Relaxed point defects in SrRbPd4 (F-43m)

Each is one defect in a periodic cell, named by the atoms that it adds and removes. Nearby atoms may have rearranged, and its site needn't be the most stable one. Unless it was free, the lattice is the bulk crystal's, which may come from another functional.

One interstitial H atom (HPd8Rb2Sr2), relaxed in LDA with the lattice free:
13
Lattice="-3.8889 0 3.8889 0 -7.8047 0 0 15.6094 7.7777" pbc="T T T"
Pd -0.92 -4.905 1.014
Rb -1.894 -1.985 1.987
Pd -0.956 0.996 2.924
Pd -2.867 -4.905 2.96
Sr -3.838 -0.05 3.932
Pd -2.867 -3 4.903
Pd -0.956 6.708 4.939
Rb -1.894 1.884 5.876
Pd -0.92 4.805 6.849
Pd -2.831 6.708 6.813
Sr -3.838 3.852 7.82
H -3.838 7.754 7.82
Pd -2.831 8.8 8.827
